Relaxed structures from a DFT study of these cases:
- C on O's site with added F near the interface of amorphous Al2O3 on amorphous InGaZnO4
- C on O's site near the interface of amorphous Al2O3 on amorphous InGaZnO4

They can include metastable forms and reference structures, such as a clean host or a free molecule. Learned potentials proposed many of the starting structures, and made any amorphous part.

A periodic cell (Al52CGa20In20O157Zn20, charge +3, net moment 1 μB), relaxed in r2SCAN:
270
Lattice="11 0 0 0 11 0 0 0 25.6374" pbc="T T T"
O 7.568 9.502 0.217
O 0.267 9.928 0.232
Ga 8.281 3.767 0.325
In 2.563 3.938 0.526
O 5.648 7.187 0.602
Zn 3.578 0.525 0.705
Zn 7.009 0.283 0.754
In 9.398 9.099 1.044
Ga 5.677 5.309 1.07
O 8.959 5.337 1.093
In 3.552 7.511 1.111
O 1.379 7.729 1.148
O 5.865 3.247 1.184
In 10.939 6.148 1.169
O 3.825 5.378 1.353
O 9.072 2.661 1.606
Zn 10.965 2.907 1.645
O 0.406 0.984 1.748
O 3.114 2.179 1.691
O 3.285 9.871 1.706
Zn 1.415 9.645 1.849
O 0.93 4.474 2.165
O 5.78 0.294 2.385
O 8.711 10.663 2.392
O 9.595 7.562 2.521
Ga 5.712 2.131 2.569
O 6.372 5.59 2.847
Zn 8.42 5.833 2.942
Ga 10.29 0.337 3.038
O 4.269 7.718 3.106
Ga 2.814 2.018 3.475
Zn 8.787 2.91 3.487
O 0.299 9.744 3.471
In 4.191 9.895 3.59
O 0.976 6.715 3.706
O 7.093 2.131 3.823
O 4.553 2.715 3.92
Zn 4.933 4.735 3.925
Ga 1.267 4.88 3.968
Ga 10.658 7.983 3.972
In 7.302 10.931 4.097
O 9.379 4.559 4.228
Zn 2.81 7.118 4.229
In 6.022 7.347 4.275
O 1.59 3.02 4.353
O 2.884 0.45 4.456
O 10.037 1.486 4.452
O 5.951 9.414 4.548
O 3.152 5.203 4.564
O 7.926 6.891 4.96
Zn 1.444 10.137 5.019
O 2.847 8.829 5.113
O 8.696 10.028 5.405
Ga 5.778 2.481 5.456
O 6.174 4.299 5.482
Zn 0.08 2.922 5.604
O 10.637 8.14 5.786
O 0.796 4.886 5.918
In 8.31 4.988 5.939
O 6.625 0.949 5.964
O 5.043 6.851 6.109
In 2.743 4.047 6.342
In 9.671 0.54 6.394
In 8.621 8.218 6.542
Zn 2.848 0.908 6.642
O 4.198 2.418 6.608
Zn 0.244 6.521 6.736
O 0.693 10.754 6.699
In 3.798 8.264 6.899
O 9.695 2.643 7.002
O 1.534 2.453 7.133
Zn 5.694 5.393 7.234
O 4.123 10.393 7.212
O 9.364 6.301 7.397
O 1.685 7.657 7.624
In 6.346 10.764 7.605
O 7.388 4.423 7.762
O 7.046 8.771 7.801
Ga 0.751 9.283 7.815
O 3.963 4.6 7.999
O 8.41 0.43 8.102
In 8 2.539 8.477
Ga 4.368 2.617 8.537
In 0.161 3.063 8.633
O 6.029 1.827 8.709
O 10.086 9.076 8.65
Zn 8.458 5.515 9.016
O 4.101 8.311 9.034
Ga 3.818 10.238 9.088
O 3.321 1.132 9.164
O 5.915 6.084 9.311
O 1.887 9.811 9.273
O 9.376 3.795 9.616
Zn 2.188 7.669 9.591
In 6.288 8.11 9.642
Ga 4.321 5.309 9.726
O 5.65 10.28 9.721
O 10.798 1.322 9.814
Zn 1.542 0.628 9.861
O 1.527 3.99 9.935
In 9.321 10.862 9.907
Ga 9.998 7.945 10.142
O 4.342 3.5 10.288
O 8.403 7.011 10.308
Zn 6.075 1.017 10.545
O 0.51 6.993 10.464
O 7.993 1.371 10.638
O 3.286 6.439 10.778
Ga 2.725 3.118 11.091
O 9.82 9.397 11.34
In 9.305 2.697 11.522
O 2.127 1.437 11.641
In 0.86 5.279 11.555
Ga 4.106 7.772 11.801
O 3.103 9.355 11.84
O 5.903 8.059 11.958
O 5.059 1.188 12.188
O 5.438 5.146 12.241
Zn 8.205 6.331 12.168
O 10.975 3.515 12.325
O 8.27 4.449 12.341
Zn 3.484 0.178 12.358
O 2.529 4.274 12.504
C 5.829 4.15 12.634
O 10.083 0.992 12.847
Ga 0.87 1.298 13.022
Ga 9.795 9.096 13.149
O 8.325 7.898 13.302
Ga 2.176 8.976 13.43
O 3.405 7.301 13.459
Ga 6.112 1.22 13.622
Zn 3.472 5.353 13.592
O 0.475 8.273 13.613
O 0.231 5.64 13.664
Ga 6.604 8.535 13.67
O 7.667 2.122 13.79
O 1.842 10.85 13.823
Al 7.985 3.881 13.986
Al 0.116 3.932 14.109
O 6.407 10.354 14.157
O 1.065 2.46 14.38
O 7.077 5.155 14.657
O 9.591 10.016 14.692
Al 0.478 6.92 14.804
In 9.346 1.116 14.872
O 9.507 3.53 14.854
O 3.123 9.169 15.092
O 5.796 7.662 15.207
O 5.389 1.465 15.379
O 4.177 5.703 15.369
Al 3.72 7.514 15.386
O 2.013 6.686 15.596
Al 2.106 10.483 15.689
O 3.122 3.437 15.839
Al 5.9 5.691 15.772
Al 6.264 10.974 15.861
O 0.695 4.263 16.048
O 10.312 7.332 16.041
Al 1.478 2.506 16.126
Al 2.451 5.036 16.178
Al 9.927 9.129 16.196
O 7.918 0.327 16.311
O 2.409 1.04 16.337
Al 4.628 2.744 16.435
O 0.597 9.787 16.387
O 8.27 8.468 16.545
O 10.649 1.843 16.571
Al 9.88 3.514 16.701
O 5.768 4.109 16.765
O 5.527 9.742 16.811
Al 8.864 6.791 16.949
Al 6.562 8.268 16.89
O 8.943 5.032 17.054
O 6.854 6.422 17.22
O 8.137 2.746 17.296
O 4.002 7.632 17.309
Al 7.327 4.249 17.572
O 2.836 10.166 17.688
Al 7.96 1.12 17.884
O 2.541 5.227 17.914
Al 4.262 9.272 17.936
O 4.374 1.948 17.966
O 1.619 2.615 18.084
Al 1.109 9.623 18.1
Al 2.718 1.073 18.202
Al 2.827 6.864 18.422
O 10.369 3.505 18.526
O 1.471 7.953 18.535
O 10.297 9.126 18.543
Al 10.952 1.773 18.646
O 6.51 0.475 18.651
Al 1.198 4.295 18.726
O 6.651 8.423 18.714
O 0.978 0.238 18.842
O 9.395 0.794 18.821
O 8.964 6.864 18.843
O 0.131 5.744 18.862
Al 7.151 6.729 19.123
Al 9.489 4.992 19.194
Al 10.831 7.456 19.217
O 7.517 4.8 19.262
Al 5.175 1.495 19.517
O 4.563 9.326 19.702
Al 9.533 10.272 19.692
Al 6.395 9.918 19.847
O 3.41 0.883 19.924
O 3.501 6.727 20.029
O 1.873 4.269 20.413
O 5.968 6.354 20.368
O 0.482 1.935 20.452
O 6.059 2.804 20.457
O 8.036 10.061 20.495
Al 0.999 0.223 20.752
O 2.064 9.765 20.835
O 5.643 0.342 20.904
Al 6.141 4.6 20.855
O 9.719 4.831 20.926
Al 4.878 7.741 20.851
O 0.091 7.492 20.958
Al 3.767 10.448 21.006
Al 2.958 5.477 21.147
O 10.475 10.387 21.116
Al 1.284 3.003 21.535
O 6.24 8.756 21.492
O 4.386 4.541 21.659
Al 0.042 5.827 21.833
Al 1.661 8.21 21.799
Al 6.644 1.663 21.857
O 3.61 8.321 22.037
O 1.806 6.325 22.181
Al 7.62 9.618 22.174
O 8.303 2.366 22.266
O 7.201 4.864 22.32
Al 8.902 4.23 22.425
O 1.031 0.492 22.553
O 2.673 2.493 22.557
O 0.348 3.994 22.627
O 3.894 10.976 22.781
Al 10.624 10.269 22.912
O 7.025 0.115 23.023
Al 4.151 3.359 22.962
O 9.087 9.093 23.02
O 5.62 2.391 23.141
O 9.772 5.973 23.097
O 0.777 8.874 23.283
Al 2.49 0.875 23.352
O 5.029 6.485 23.47
Al 6.568 5.786 23.714
Al 4.147 7.95 23.666
Al 9.267 7.48 23.8
Al 5.38 10.868 23.776
Al 8.729 1.754 23.898
O 10.023 0.563 24.199
O 9.318 3.572 24.237
O 7.566 7.19 24.206
O 5.364 9.156 24.256
Al 0.102 3.956 24.355
O 4.068 3.481 24.719
O 2.834 8.069 24.797
O 2.166 0.534 25.002
Al 5.727 2.654 25.048
Al 1.045 8.403 25.028
O 6.67 4.629 25.091
O 7.512 1.974 25.191
O 1.007 5.176 25.209
O 10.274 7.671 25.242
Al 6.549 8.252 25.217
O 5.218 0.829 25.268
O 0.618 2.597 25.352
Al 0.459 0.762 25.523

A periodic cell (Al52CGa20In20O157Zn20, charge +2), relaxed in r2SCAN:
270
Lattice="11 0 0 0 11 0 0 0 25.6374" pbc="T T T"
O 7.565 9.468 0.214
O 0.276 9.899 0.232
Ga 8.296 3.757 0.285
In 2.591 3.904 0.526
O 5.67 7.17 0.634
Zn 6.99 0.251 0.732
Zn 3.569 0.478 0.694
In 9.406 9.071 1.018
O 5.822 3.225 1.147
Ga 5.688 5.286 1.071
O 8.988 5.298 1.128
In 3.568 7.496 1.127
In 10.962 6.116 1.188
O 1.387 7.7 1.155
O 3.833 5.361 1.361
O 9.092 2.637 1.549
Zn 10.984 2.881 1.641
O 0.423 0.958 1.745
O 3.128 2.132 1.723
O 3.297 9.822 1.699
Zn 1.423 9.62 1.844
O 0.969 4.418 2.227
O 5.757 0.258 2.369
O 8.727 10.635 2.376
Ga 5.595 2.099 2.514
O 9.636 7.532 2.51
O 6.398 5.568 2.85
Zn 8.402 5.883 2.929
Ga 10.299 0.323 3.033
O 4.298 7.714 3.144
Zn 8.684 2.932 3.376
Ga 2.793 1.992 3.514
O 0.314 9.727 3.462
In 4.233 9.892 3.574
O 7.021 2.144 3.728
O 1.042 6.702 3.747
O 4.525 2.737 3.907
Zn 4.979 4.737 3.944
Ga 1.402 4.876 3.989
Ga 10.689 7.953 3.964
In 7.359 10.943 4.073
O 9.364 4.473 4.315
Zn 2.87 7.125 4.329
O 9.976 1.522 4.389
In 6.021 7.38 4.36
O 2.893 0.396 4.453
O 1.609 2.971 4.514
O 3.207 5.192 4.603
O 5.979 9.464 4.604
O 7.978 6.955 4.906
Zn 1.445 10.018 5.028
O 2.948 8.836 5.205
Zn 10.707 3.267 5.331
Ga 5.849 2.478 5.4
O 8.779 10.069 5.411
O 6.202 4.305 5.512
O 10.726 8.17 5.766
O 6.826 1.012 5.911
In 8.206 5.099 5.942
O 0.86 4.859 5.99
O 5.116 6.874 6.226
In 2.755 3.846 6.309
In 9.792 0.599 6.374
O 4.312 2.233 6.502
Zn 2.941 0.745 6.573
In 8.696 8.299 6.567
Zn 0.345 6.554 6.745
O 0.826 10.803 6.695
O 9.964 2.647 7.044
In 3.838 8.267 7.029
O 9.422 6.365 7.325
Zn 5.665 5.377 7.423
O 4.221 10.383 7.476
In 6.415 10.814 7.498
O 2.145 2.288 7.733
O 1.723 7.726 7.681
O 7.448 4.489 7.84
O 7.027 8.828 7.824
O 3.996 4.433 7.881
Ga 0.822 9.373 7.88
O 8.489 0.498 8.078
Ga 4.26 2.486 8.463
In 8.093 2.592 8.461
O 6.05 1.734 8.616
In 0.414 3.168 8.623
O 10.091 9.176 8.581
Zn 8.716 5.53 8.956
O 4.049 8.279 9.216
O 5.484 6.003 9.393
O 1.897 9.871 9.372
Ga 3.907 10.161 9.387
O 9.578 3.895 9.586
O 1.751 4.556 9.553
In 6.242 7.941 9.579
O 3.649 0.996 9.714
Ga 3.803 5.094 9.667
Zn 2.133 7.748 9.687
O 10.908 1.463 9.835
In 9.438 0.012 9.89
Zn 1.63 0.696 9.986
O 8.296 7.08 10.125
Ga 9.886 8.065 10.076
O 4.344 3.391 10.216
O 5.711 10.092 10.271
Zn 6.282 1.009 10.421
O 0.411 7.17 10.459
O 8.108 1.572 10.563
O 3.079 6.289 11.024
In 0.973 5.37 11.274
O 9.732 9.48 11.307
Ga 3.704 2.141 11.376
In 9.398 2.897 11.517
O 2.071 1.483 11.727
Zn 7.835 6.371 11.911
Ga 4.14 7.53 11.911
O 3.463 9.324 11.908
O 5.214 1.235 12.15
O 5.979 7.643 12.063
Zn 5.181 10.242 12.249
O 0.002 3.901 12.291
O 8.173 4.557 12.303
O 3.802 3.722 12.835
O 10.11 1.283 12.882
Ga 0.95 1.269 13.122
Ga 9.869 8.989 13.082
O 8.411 7.778 13.208
C 5.004 3.81 13.314
O 0.614 8.239 13.411
Ga 2.309 9.164 13.381
O 5.441 4.946 13.619
Zn 3.157 5.425 13.64
O 3.377 7.335 13.583
Ga 5.917 2.1 13.662
O 1.169 5.558 13.68
Ga 6.713 8.268 13.755
O 6.255 10.071 13.924
O 7.678 2.429 13.961
Al 8.125 4.173 13.998
O 1.52 10.754 13.978
Al 0.289 4.043 14.087
O 1.245 2.606 14.298
O 9.556 9.967 14.585
Al 0.729 6.979 14.674
In 9.277 1.099 14.821
O 9.664 3.925 14.796
O 7.56 5.565 14.953
O 3.149 9.248 15.111
O 5.763 7.543 15.225
O 5.278 1.396 15.277
O 4.041 5.751 15.542
O 10.217 7.193 15.519
Al 3.667 7.557 15.49
Al 5.828 5.649 15.616
Al 6.166 10.863 15.558
Al 1.988 10.436 15.742
O 3.116 3.447 15.915
O 1.968 6.85 15.866
Al 9.87 8.955 16.023
O 7.78 0.311 16.149
Al 1.471 2.54 16.104
O 0.745 4.302 16.115
Al 8.66 6.48 16.066
O 2.308 1.021 16.332
Al 2.47 5.085 16.278
O 8.22 8.238 16.336
O 10.595 1.912 16.357
Al 4.61 2.696 16.411
O 0.496 9.632 16.402
O 5.852 4.008 16.477
Al 9.899 3.587 16.677
O 5.547 9.711 16.726
Al 6.534 8.168 16.921
O 8.128 2.783 17.189
O 8.976 5.117 17.155
O 6.704 6.31 17.279
O 3.993 7.692 17.37
Al 7.3 4.315 17.518
Al 7.897 1.127 17.744
O 2.752 10.15 17.678
O 4.35 1.924 17.943
Al 4.249 9.345 17.888
O 2.547 5.229 18.01
O 1.556 2.585 18.092
Al 0.993 9.563 18.131
Al 2.657 1.056 18.186
Al 2.773 6.908 18.441
O 10.333 3.486 18.506
O 6.504 0.485 18.632
O 1.392 7.941 18.628
O 10.207 9.076 18.592
O 9.35 0.785 18.702
Al 10.91 1.783 18.715
Al 1.16 4.301 18.733
O 6.731 8.448 18.686
O 0.904 0.208 18.846
O 0.103 5.731 18.893
Al 7.199 6.728 19.124
Al 9.447 5.02 19.227
O 7.457 4.703 19.258
O 8.933 6.806 19.319
Al 10.691 7.417 19.309
Al 5.159 1.476 19.495
O 4.577 9.335 19.657
Al 9.492 10.294 19.665
Al 6.404 9.924 19.813
O 3.378 0.863 19.895
O 3.479 6.745 20.039
O 5.958 6.349 20.335
O 1.862 4.245 20.419
O 0.458 1.909 20.48
O 6.022 2.772 20.46
O 8.011 10.152 20.514
Al 0.989 0.187 20.753
Al 6.16 4.588 20.788
Al 4.878 7.732 20.806
O 5.605 0.323 20.891
O 2.071 9.749 20.852
O 9.778 4.682 20.95
O 0.113 7.449 21.03
Al 3.774 10.438 20.985
Al 2.963 5.461 21.127
O 10.45 10.379 21.1
Al 1.298 2.981 21.537
O 6.246 8.742 21.458
O 4.392 4.532 21.64
Al 6.622 1.634 21.838
Al 0.07 5.762 21.846
Al 1.675 8.166 21.796
O 3.635 8.296 22.034
O 1.842 6.286 22.211
Al 7.617 9.6 22.154
O 8.283 2.325 22.265
O 7.197 4.836 22.293
Al 8.881 4.18 22.407
O 2.698 2.439 22.525
O 1.018 0.463 22.558
O 0.439 3.977 22.673
O 3.892 10.938 22.776
Al 4.154 3.343 22.931
Al 10.619 10.232 22.895
O 7.01 0.085 23.022
O 9.083 9.064 23.006
O 5.618 2.37 23.137
O 9.776 5.916 23.099
Al 2.49 0.839 23.337
O 0.787 8.855 23.288
O 5.031 6.441 23.536
Al 6.582 5.755 23.694
Al 4.146 7.908 23.661
Al 9.281 7.442 23.772
Al 5.371 10.823 23.767
Al 8.711 1.704 23.888
O 10.014 0.525 24.203
O 9.327 3.526 24.222
O 7.579 7.158 24.196
O 5.364 9.116 24.256
Al 0.11 3.928 24.367
O 4.061 3.456 24.697
O 2.841 8.04 24.805
O 2.167 0.512 24.994
Al 5.717 2.618 25.023
Al 1.052 8.373 25.022
O 6.704 4.614 25.089
O 7.499 1.941 25.182
O 10.282 7.636 25.229
Al 6.553 8.21 25.206
O 5.205 0.793 25.258
O 1.008 5.133 25.256
O 0.625 2.567 25.361
Al 0.457 0.732 25.511

A periodic cell (Al52CGa20In20O157Zn20, charge +1, net moment 1 μB), relaxed in r2SCAN:
270
Lattice="11 0 0 0 11 0 0 0 25.6374" pbc="T T T"
Ga 8.274 3.729 0.319
O 7.597 9.489 0.252
O 0.283 9.925 0.285
In 2.578 3.941 0.487
Zn 6.89 0.252 0.581
Zn 3.637 0.484 0.67
O 5.721 7.187 0.675
Ga 5.706 5.298 1.083
O 8.975 5.301 1.083
In 10.944 6.137 1.123
In 3.573 7.49 1.094
O 1.385 7.702 1.137
In 9.418 9.073 1.121
O 5.917 3.225 1.19
O 3.852 5.369 1.341
O 3.364 9.727 1.539
O 3.129 2.19 1.577
O 9.036 2.627 1.618
Zn 10.934 2.885 1.659
O 0.432 0.981 1.78
Zn 1.503 9.618 1.861
O 5.619 0.283 2.104
O 0.899 4.465 2.157
Ga 5.771 2.039 2.535
O 9.701 7.476 2.57
O 8.866 10.467 2.65
O 6.418 5.526 2.887
Zn 8.497 5.721 2.949
Ga 10.439 0.271 3.139
O 4.353 7.692 3.106
Ga 2.849 1.948 3.348
In 4.421 9.871 3.373
Zn 8.741 2.754 3.511
O 0.483 9.695 3.541
O 1.178 6.704 3.751
O 7.075 1.867 3.862
O 4.588 2.621 3.869
Ga 1.371 4.836 3.914
O 2.982 0.276 4.037
Zn 5.007 4.618 3.953
Ga 10.832 7.933 3.977
In 6.146 7.324 4.214
O 1.645 2.918 4.284
O 9.238 4.429 4.268
O 6.201 9.393 4.334
Zn 2.993 7.085 4.362
In 7.647 10.868 4.448
O 9.982 1.416 4.478
O 3.222 5.111 4.549
Zn 1.735 10.169 5.023
O 7.972 6.87 5.081
O 3.103 8.825 5.215
Ga 5.684 2.213 5.458
Zn 10.969 2.767 5.511
O 6.2 4.031 5.522
O 0.74 4.728 5.769
O 10.732 8.027 5.786
O 8.907 10.085 5.908
In 8.239 4.937 5.991
O 5.125 6.764 6.019
O 6.553 0.75 6.116
In 2.665 3.801 6.208
O 4.068 2.151 6.533
Zn 0.319 6.365 6.619
In 8.749 8.143 6.713
O 1.019 10.584 6.787
In 4.074 8.258 6.944
O 1.3 2.352 7.022
O 9.533 2.513 7.091
Zn 5.516 5.176 7.06
In 9.931 0.345 7.177
Zn 2.684 0.784 7.249
O 9.47 6.133 7.356
O 1.877 7.364 7.54
O 4.132 10.278 7.714
O 3.875 4.497 7.802
O 6.923 8.619 7.817
Ga 0.979 8.984 7.766
O 7.248 4.577 7.903
In 6.303 10.707 7.912
Ga 4.34 2.768 8.393
O 10.241 8.897 8.404
In 7.901 2.576 8.517
O 8.269 0.322 8.564
O 5.934 1.805 8.645
In 0.103 3.045 8.61
Zn 8.612 5.537 9.027
O 4.221 7.86 9.049
O 3.02 1.558 9.12
O 10.763 0.991 9.239
Zn 2.432 6.801 9.34
O 1.939 9.594 9.308
O 9.365 3.81 9.617
Ga 3.799 9.66 9.569
In 6.327 7.864 9.682
O 1.494 4.038 9.754
Zn 1.457 0.315 9.888
Ga 10.168 8.024 10.045
O 8.499 7.179 10.093
O 5.62 10.03 10.056
O 4.507 3.323 10.265
O 0.587 6.889 10.32
In 9.203 0.27 10.494
Zn 5.8 1.7 10.598
Ga 2.646 2.797 10.634
O 6.155 5.976 10.62
O 7.798 1.833 10.729
O 3.339 6.199 10.997
Ga 4.754 4.872 11.279
O 9.899 9.476 11.253
O 1.786 1.343 11.431
In 1.115 5.261 11.553
In 9.072 3.152 11.685
O 3.39 9.383 11.662
Zn 7.707 6.502 11.838
Ga 4.033 7.586 11.99
O 2.683 3.934 12.119
O 5.131 1.089 12.232
O 5.792 8.163 12.197
Zn 5.288 10.205 12.165
O 10.909 3.679 12.322
O 8.33 4.867 12.492
O 9.929 1.157 12.615
Ga 0.792 1.355 12.935
C 5.218 4.117 13.085
O 8.334 7.926 13.127
Ga 9.828 9.056 13.078
Ga 2.276 9.256 13.289
O 0.544 8.371 13.389
Ga 5.745 2.201 13.533
O 3.147 7.506 13.544
O 0.727 5.655 13.637
O 7.577 2.537 13.806
Zn 3.235 3.553 13.822
O 1.489 10.88 13.846
O 6.011 4.861 13.885
Ga 6.727 8.443 13.858
O 6.345 10.231 14.015
Al 0.106 4.08 14.109
Al 7.895 4.357 14.102
O 1.18 2.614 14.235
O 9.511 10.112 14.544
Al 0.655 7.077 14.619
In 9.13 1.241 14.721
O 9.489 3.842 14.847
O 3.111 9.382 15.078
O 7.66 5.769 15.157
O 5.288 1.571 15.286
O 5.765 7.657 15.258
Al 3.584 7.62 15.374
Al 5.813 5.756 15.545
O 4.047 5.859 15.482
Al 6.154 0.02 15.59
O 10.207 7.385 15.582
Al 1.928 10.565 15.614
O 3.135 3.503 15.742
O 1.904 6.93 15.808
O 0.736 4.335 16.005
Al 9.842 9.134 16.008
Al 1.334 2.567 16.092
Al 2.463 5.215 16.12
O 7.77 0.483 16.177
Al 8.697 6.669 16.239
O 2.281 1.114 16.278
O 10.528 1.966 16.325
Al 4.664 2.839 16.421
O 8.204 8.434 16.391
O 0.47 9.809 16.371
O 5.82 4.183 16.578
Al 9.787 3.625 16.7
O 5.536 9.849 16.756
Al 6.508 8.287 16.945
O 8.079 2.943 17.245
O 9.034 5.234 17.25
O 3.953 7.798 17.311
O 6.766 6.462 17.385
Al 7.282 4.526 17.559
O 2.74 10.283 17.699
Al 7.887 1.273 17.77
O 4.313 2.066 17.927
O 2.523 5.285 17.88
Al 4.207 9.435 17.853
O 1.54 2.66 18.035
Al 2.649 1.142 18.145
Al 0.995 9.675 18.087
Al 2.751 6.97 18.351
O 10.352 3.567 18.499
O 6.485 0.626 18.633
O 1.39 8.04 18.573
O 10.219 9.187 18.585
O 9.335 0.904 18.728
Al 10.907 1.87 18.748
Al 1.173 4.383 18.688
O 6.719 8.583 18.719
O 0.882 0.297 18.853
O 0.143 5.823 18.927
Al 9.464 5.129 19.215
Al 7.219 6.878 19.172
O 7.474 4.829 19.313
O 8.964 6.931 19.326
Al 10.721 7.528 19.299
Al 5.139 1.611 19.478
O 4.55 9.441 19.64
Al 9.489 10.39 19.657
Al 6.38 10.053 19.801
O 3.361 0.99 19.87
O 3.479 6.806 19.951
O 6.024 2.883 20.442
O 1.912 4.286 20.362
O 5.97 6.471 20.373
O 0.468 1.989 20.488
O 7.999 10.249 20.497
Al 0.98 0.258 20.755
Al 6.184 4.698 20.787
Al 4.852 7.839 20.755
O 5.581 0.442 20.875
O 9.784 4.773 20.938
O 2.082 9.83 20.856
Al 3.762 10.57 20.932
O 0.121 7.557 21.026
Al 2.973 5.54 21.068
O 10.437 10.459 21.103
Al 1.332 3.062 21.518
O 6.201 8.868 21.46
O 4.398 4.634 21.627
Al 6.626 1.735 21.815
Al 0.062 5.85 21.823
Al 1.683 8.235 21.798
O 3.618 8.275 22.028
Al 7.617 9.672 22.127
O 8.302 2.383 22.238
O 1.831 6.326 22.158
O 7.218 4.906 22.299
Al 8.903 4.243 22.397
O 2.717 2.509 22.529
O 1.02 0.529 22.556
O 0.426 4.018 22.649
O 3.874 10.977 22.735
Al 4.169 3.441 22.92
Al 10.618 10.291 22.895
O 7.007 0.15 22.994
O 9.07 9.114 22.987
O 5.648 2.495 23.105
O 9.789 5.988 23.093
Al 2.493 0.898 23.338
O 0.782 8.915 23.297
O 5.039 6.459 23.614
Al 6.595 5.784 23.717
Al 4.15 7.922 23.654
Al 5.363 10.835 23.691
Al 9.277 7.505 23.774
Al 8.729 1.75 23.861
O 10.014 0.553 24.202
O 9.323 3.565 24.214
O 7.586 7.193 24.209
Al 0.106 3.936 24.347
O 5.372 9.146 24.261
O 4.084 3.528 24.688
O 2.826 8.037 24.773
O 2.172 0.536 24.99
Al 5.73 2.685 24.998
Al 1.052 8.419 25.032
O 5.195 0.859 25.129
O 6.693 4.617 25.092
O 7.511 1.966 25.154
O 1.018 5.155 25.202
O 10.264 7.693 25.242
Al 6.566 8.24 25.224
O 0.587 2.582 25.369
Al 0.472 0.749 25.539
